Relaxed point defects in HfCl4 (P2/c)

Each is one defect in a periodic cell, named by the atoms that it adds and removes. Nearby atoms may have rearranged, and its site needn't be the most stable one. Unless it was free, the lattice is the bulk crystal's, which may come from another functional.

S in place of one Cl atom (Cl39Hf10S, charge +1), relaxed in r2SCAN+rVV10:
50
Lattice="-8.3074 0 5.8062 4.2588 -7.3124 5.8554 2.2345 7.3124 11.6861" pbc="T T T"
Cl 0.235 -0.829 2.782
Hf -1.847 -0.937 4.104
Cl -3.576 -0.843 5.827
Cl 2.58 -4.558 5.932
S -0.436 0.364 5.9
Cl -0.327 -1.713 6.003
Hf 3.775 -6.08 7.17
Hf -2.544 1.079 7.405
Cl 1.625 -6.423 8.615
Cl -1.392 -4.616 8.553
Cl -1.29 2.572 8.605
Cl -1.608 -0.879 8.813
Cl -4.491 0.774 8.813
Cl 1.851 0.814 8.816
Cl 1.605 4.614 8.82
Cl -4.706 -2.665 8.897
Cl 1.65 -2.65 8.876
Hf -3.54 -1.267 10.307
Hf 2.79 -1.189 10.261
Cl -2.595 -6.456 11.588
Cl -2.386 -2.762 11.61
Cl 3.916 -2.687 11.595
Cl -2.383 4.638 11.56
Cl 0.75 6.587 11.596
Cl 0.893 -4.773 11.678
Cl 0.817 -0.809 11.693
Cl -2.58 0.758 11.669
Cl 3.698 0.806 11.7
Cl -5.449 -0.832 11.765
Cl -5.667 2.628 11.765
Cl 0.6 2.673 11.8
Hf 1.731 1.19 13.149
Hf -4.504 1.217 13.168
Cl -3.515 -4.72 14.525
Cl -3.384 2.723 14.488
Cl 2.841 2.663 14.538
Cl -3.624 6.519 14.532
Cl -3.565 -0.772 14.607
Cl 2.67 -0.821 14.576
Cl -0.23 0.744 14.587
Cl -0.381 -2.751 14.683
Cl -0.333 4.432 14.855
Hf 0.722 -1.244 16.028
Hf -5.594 6.107 15.957
Cl -4.488 4.694 17.397
Cl -1.227 -0.813 17.5
Cl 1.637 0.802 17.455
Cl -1.468 2.692 17.595
Hf -0.316 1.199 18.907
Cl -2.247 0.803 20.402

S in place of one Cl atom (Cl39Hf10S, atomic moments summing to 0.6 μB), relaxed in r2SCAN+rVV10:
50
Lattice="-8.3074 0 5.8062 4.2588 -7.3124 5.8554 2.2345 7.3124 11.6861" pbc="T T T"
Cl 0.364 -0.86 2.822
Hf -1.59 -1.14 4.355
Cl -0.349 -2.426 5.842
Cl -3.539 -0.799 5.837
S -0.523 0.757 5.822
Cl 2.619 -4.632 5.983
Hf 3.77 -6.134 7.298
Hf -2.527 1.178 7.307
Cl -1.383 -4.645 8.628
Cl -1.59 -0.818 8.72
Cl -1.468 2.669 8.711
Cl 1.792 -6.488 8.782
Cl -4.511 0.75 8.756
Cl 1.81 0.798 8.772
Cl 1.581 4.637 8.848
Cl -4.678 -2.711 8.861
Cl 1.621 -2.668 8.873
Hf -3.55 -1.212 10.194
Hf 2.751 -1.192 10.23
Cl -2.383 -2.675 11.545
Cl -2.608 -6.51 11.623
Cl 3.886 -2.669 11.586
Cl -2.603 0.789 11.639
Cl -2.418 4.653 11.563
Cl 0.735 -4.654 11.704
Cl -5.479 -0.817 11.683
Cl 0.796 -0.789 11.69
Cl 3.673 0.811 11.674
Cl 0.765 6.536 11.657
Cl -5.666 2.679 11.752
Cl 0.586 2.683 11.785
Hf -4.545 1.197 13.107
Hf 1.719 1.211 13.142
Cl -3.413 -4.692 14.505
Cl -3.42 2.666 14.474
Cl 2.842 2.68 14.516
Cl -3.638 6.506 14.545
Cl -3.611 -0.799 14.566
Cl 2.655 -0.794 14.58
Cl -0.231 0.799 14.604
Cl -0.418 -2.674 14.684
Cl -0.439 4.591 14.741
Hf 0.709 -1.2 16.047
Hf -5.59 6.108 16.008
Cl -4.467 4.636 17.374
Cl -1.241 -0.79 17.513
Cl 1.645 0.806 17.489
Cl -1.428 2.691 17.615
Hf -0.301 1.204 18.96
Cl -2.251 0.806 20.429
